Relaxed structures: Fddd Sc2S3(001) on Fd-3m La2Zr2O7(110)

2 cells of Sc2S3(001) on 1 of La2Zr2O7(110), with [100] along [1-10]; the film is strained by +3.9% and +3.2% in the plane and −1.4% along its normal. The learned potential PET-MAD placed the film on the substrate, for up to three pairs of terminations. DFT then relaxed up to 6 Å on each side of the interface, with the rest of the substrate held and the rest of the film rigid, and the same atoms of each slab alone.

The interface (20 La, 70 O, 48 S, 32 Sc and 20 Zr atoms), relaxed in r2SCAN+rVV10:
190
Lattice="7.6252 0 0 0 10.7837 0 0 0 56" pbc="T T F"
O 1.7 8.136 7.468
O 5.925 8.134 7.474
La 3.809 9.623 7.696
Zr 0 9.255 7.793
O 1.493 0.008 8.02
O 6.132 0.007 8.02
O 3.814 0.68 9.341
La 1.927 6.744 9.474
La 5.697 6.744 9.468
O 3.81 8.34 9.507
Zr 1.81 1.202 9.637
Zr 5.815 1.199 9.636
O 0 2.134 9.562
O 3.813 5.228 9.551
O 0 5.549 9.62
O 0.003 8.571 9.627
O 2.254 2.711 11.013
O 5.368 2.712 11.009
O 1.597 10.747 11.159
O 6.027 10.748 11.161
Zr 3.811 4.118 11.32
La 7.624 4.053 11.314
La 3.812 9.314 11.549
Zr 0 9.361 11.54
O 2.242 5.39 11.823
O 5.381 5.387 11.829
O 1.597 8.108 11.801
O 6.028 8.105 11.797
O 3.813 0 13.359
La 1.906 1.348 13.359
La 5.719 1.348 13.359
O 0 2.696 13.359
O 3.813 3.158 13.359
O 0 5.854 13.359
Zr 1.906 6.74 13.359
Zr 5.719 6.74 13.359
O 3.813 7.626 13.359
O 0 10.322 13.359
O 2.233 5.392 14.938
O 5.392 5.392 14.938
O 1.579 8.088 14.938
O 6.046 8.088 14.938
La 0 4.044 15.265
Zr 3.813 4.044 15.265
Zr 0 9.436 15.265
La 3.813 9.436 15.265
O 1.579 0 15.592
O 6.046 0 15.592
O 2.233 2.696 15.592
O 5.392 2.696 15.592
O 3.813 0.462 17.172
Zr 1.906 1.348 17.172
Zr 5.719 1.348 17.172
O 0 2.234 17.172
O 3.813 4.93 17.172
O 0 5.392 17.172
La 1.906 6.74 17.172
La 5.719 6.74 17.172
O 3.813 8.088 17.172
O 0 8.55 17.172
O 1.579 0 18.751
O 6.046 0 18.751
O 2.233 2.696 18.751
O 5.392 2.696 18.751
La 0 4.044 19.078
Zr 3.813 4.044 19.078
Zr 0 9.436 19.078
La 3.813 9.436 19.078
O 2.233 5.392 19.405
O 5.392 5.392 19.405
O 1.579 8.088 19.405
O 6.046 8.088 19.405
O 3.813 0 20.984
La 1.906 1.348 20.984
La 5.719 1.348 20.984
O 0 2.696 20.984
O 3.813 3.158 20.984
O 0 5.854 20.984
Zr 1.906 6.74 20.984
Zr 5.719 6.74 20.984
O 3.813 7.626 20.984
O 0 10.322 20.984
O 2.206 5.381 22.539
O 5.371 5.383 22.497
O 1.593 8.105 22.512
O 6.029 8.094 22.607
Zr 0.004 9.359 22.876
La 3.783 9.359 22.885
Zr 3.788 4.126 22.98
La 7.621 4.078 22.975
O 1.601 10.771 23.138
O 2.253 2.704 23.292
O 5.371 2.74 23.297
O 6.094 10.752 23.372
Zr 1.813 1.206 24.654
Zr 5.785 1.416 24.72
O 0.018 2.172 24.744
O 3.834 5.16 24.75
O 7.565 5.526 24.678
O 3.795 0.576 24.815
La 1.929 6.636 24.784
La 5.667 6.737 24.806
O 0.251 8.567 24.77
O 3.675 8.281 24.883
O 1.324 10.702 26.185
O 5.916 8.486 26.433
La 4.078 9.836 26.65
Zr 0.211 9.099 26.715
O 5.634 1.066 26.757
O 1.42 7.539 27.056
Sc 6.128 1.669 28.612
S 6.185 4.193 28.656
S 2.303 4.542 28.683
Sc 2.143 7.02 28.853
S 6.262 9.84 28.934
S 2.375 9.675 28.962
Sc 4.25 4.378 30.326
S 4.362 1.607 30.409
S 0.368 1.705 30.44
Sc 0.415 4.334 30.416
S 4.151 7.091 30.445
S 0.441 7.044 30.592
Sc 0.485 9.883 30.608
Sc 4.287 9.713 30.674
S 6.082 4.269 32.197
S 2.452 4.456 32.211
Sc 6.165 1.735 32.299
Sc 2.352 6.998 32.344
S 6.238 9.907 32.34
S 2.344 9.635 32.355
Sc 4.273 4.377 34.113
Sc 0.46 9.769 34.113
S 0.376 1.59 34.178
S 4.354 1.776 34.179
S 4.188 6.982 34.178
S 0.541 7.168 34.179
Sc 2.365 1.683 35.85
Sc 6.178 7.075 35.85
S 2.465 4.376 35.926
S 6.081 4.379 35.926
S 2.268 9.771 35.926
S 6.278 9.768 35.926
Sc 6.177 1.682 36.001
Sc 2.364 7.073 36.001
S 0.544 1.59 37.674
S 4.183 1.778 37.672
Sc 4.272 4.381 37.737
S 4.356 6.982 37.674
S 0.37 7.17 37.672
Sc 0.46 9.773 37.737
Sc 2.366 1.682 39.549
Sc 6.179 7.074 39.549
S 2.453 4.284 39.615
S 6.088 4.475 39.615
S 6.265 9.676 39.615
S 2.275 9.867 39.615
Sc 0.458 4.376 41.283
Sc 4.271 9.768 41.283
S 0.558 1.68 41.363
S 4.176 1.682 41.36
Sc 4.271 4.378 41.44
S 0.363 7.074 41.36
S 4.371 7.072 41.363
Sc 0.458 9.77 41.44
S 2.28 4.285 43.107
S 6.26 4.471 43.11
S 6.092 9.677 43.107
S 2.447 9.863 43.11
Sc 2.368 1.681 43.172
Sc 6.18 7.073 43.172
Sc 0.459 4.377 44.914
Sc 4.271 9.769 44.914
S 4.196 1.57 45.046
S 0.534 1.797 45.045
S 0.383 6.962 45.046
S 4.346 7.189 45.045
S 2.324 4.401 46.745
S 6.216 4.352 46.746
S 2.403 9.744 46.746
S 6.136 9.793 46.745
Sc 6.176 1.683 46.835
Sc 2.364 7.075 46.835
Sc 2.361 1.683 46.888
Sc 6.174 7.075 46.888
Sc 0.457 4.378 48.307
Sc 4.27 9.77 48.307
S 4.291 1.44 48.563
S 0.434 1.922 48.566
S 0.478 6.832 48.563
S 4.247 7.314 48.566

The strained slab of Fddd Sc2S3(001) alone (48 S and 32 Sc atoms), relaxed in r2SCAN+rVV10:
80
Lattice="7.6252 0 0 0 10.7837 0 0 0 33.6" pbc="T T F"
S 6.202 4.179 6.885
S 2.342 4.65 6.885
S 2.389 9.571 6.885
S 6.155 10.041 6.885
Sc 6.178 1.719 7.131
Sc 2.366 7.111 7.131
Sc 0.46 4.415 8.615
Sc 4.272 4.415 8.556
Sc 0.46 9.807 8.556
Sc 4.273 9.807 8.615
S 0.413 1.741 8.7
S 4.319 1.695 8.7
S 0.506 7.087 8.7
S 4.225 7.133 8.7
S 6.102 4.307 10.403
S 2.442 4.524 10.403
S 2.29 9.699 10.403
S 6.255 9.916 10.403
Sc 6.179 1.719 10.539
Sc 2.366 7.111 10.539
S 0.376 1.628 12.335
S 4.355 1.813 12.335
Sc 4.274 4.415 12.27
S 4.189 7.02 12.335
S 0.542 7.205 12.335
Sc 0.461 9.807 12.27
Sc 2.366 1.721 14.006
Sc 6.178 7.113 14.006
S 2.466 4.414 14.082
S 6.082 4.417 14.082
S 2.269 9.809 14.082
S 6.279 9.806 14.082
Sc 6.177 1.719 14.157
Sc 2.365 7.111 14.157
S 0.544 1.628 15.83
S 4.184 1.816 15.829
S 4.357 7.02 15.83
S 0.371 7.208 15.829
Sc 4.273 4.418 15.894
Sc 0.461 9.81 15.894
Sc 2.367 1.72 17.705
Sc 6.18 7.112 17.705
S 2.453 4.322 17.771
S 6.089 4.513 17.771
S 6.266 9.714 17.771
S 2.276 9.905 17.771
Sc 0.459 4.414 19.439
Sc 4.272 9.806 19.439
S 0.559 1.718 19.519
S 4.177 1.72 19.517
S 0.364 7.112 19.517
S 4.372 7.11 19.519
Sc 4.272 4.416 19.596
Sc 0.459 9.808 19.596
Sc 2.369 1.719 21.328
S 2.28 4.323 21.264
S 6.261 4.508 21.266
Sc 6.181 7.111 21.328
S 6.093 9.715 21.264
S 2.448 9.9 21.266
Sc 0.459 4.415 23.07
Sc 4.272 9.807 23.07
S 4.196 1.608 23.202
S 0.535 1.835 23.201
S 0.384 7 23.202
S 4.347 7.226 23.201
S 2.324 4.439 24.902
S 6.217 4.39 24.902
S 2.404 9.782 24.902
S 6.137 9.83 24.902
Sc 2.362 1.721 25.044
Sc 6.177 1.721 24.991
Sc 2.365 7.113 24.991
Sc 6.174 7.113 25.044
Sc 0.458 4.416 26.463
Sc 4.271 9.808 26.463
S 4.292 1.478 26.72
S 0.435 1.96 26.722
S 0.479 6.87 26.72
S 4.247 7.352 26.722
